Relaxed point defects in Ca6Mg23 (Fm-3m)

Each is one defect in a periodic cell, named by the atoms that it adds and removes. Nearby atoms may have rearranged, and its site needn't be the most stable one. Unless it was free, the lattice is the bulk crystal's, which may come from another functional.

One interstitial H atom (Ca12HMg46), relaxed in PBEsol with the lattice free:
59
Lattice="-7.3041 0 7.3041 7.3042 0 7.3042 0.0001 14.0916 -0.0001" pbc="T T T"
Ca -0.005 2.749 0.011
Mg -0.005 7.042 0.011
Ca -0.005 11.342 0.011
Mg -1.766 5.345 1.772
Mg 1.756 5.345 1.772
Mg -1.765 8.742 1.771
Mg 1.756 8.742 1.771
Mg -2.509 2.431 2.515
Mg 2.499 2.432 2.514
Mg -2.509 11.655 2.515
Mg 2.5 11.655 2.515
Ca -0.005 14.089 2.862
Mg -0.005 3.507 3.658
Mg -3.657 7.044 3.663
Mg 3.648 7.044 3.662
Mg -0.005 10.58 3.658
Mg -3.658 14.089 3.664
Mg 3.648 14.089 3.662
Ca -0.004 7.043 4.34
Mg -4.805 2.432 4.811
Mg 4.796 2.432 4.811
Mg -2.495 4.608 4.825
Mg 2.487 4.609 4.824
Mg -2.495 9.478 4.825
Mg 2.487 9.478 4.824
Mg -4.804 11.655 4.811
Mg 4.796 11.655 4.811
Mg -1.774 1.667 5.547
Mg 1.765 1.668 5.546
Mg -1.774 12.42 5.547
Mg 1.765 12.419 5.545
Mg -5.548 5.345 5.554
Mg 5.539 5.345 5.554
Mg -5.548 8.742 5.555
Mg 5.539 8.742 5.555
Mg -3.662 3.507 7.315
Mg 3.652 3.507 7.315
Ca -0.004 4.15 7.315
Ca -2.979 7.043 7.315
Ca 2.97 7.043 7.315
Ca -0.004 9.937 7.315
Mg -3.662 10.58 7.315
Mg 3.653 10.58 7.315
H -7.299 14.08 7.305
Ca -4.466 14.089 7.315
Mg -0.003 14.088 7.313
Ca 4.449 14.089 7.315
Mg -1.772 1.667 9.083
Mg 1.763 1.667 9.084
Mg -1.773 12.42 9.083
Mg 1.764 12.42 9.084
Mg -2.495 4.608 9.805
Mg 2.486 4.608 9.806
Mg -2.494 9.478 9.805
Mg 2.486 9.478 9.805
Ca -0.005 7.043 10.289
Mg -0.005 3.507 10.972
Mg -0.004 10.58 10.972
Ca -0.004 14.089 11.776
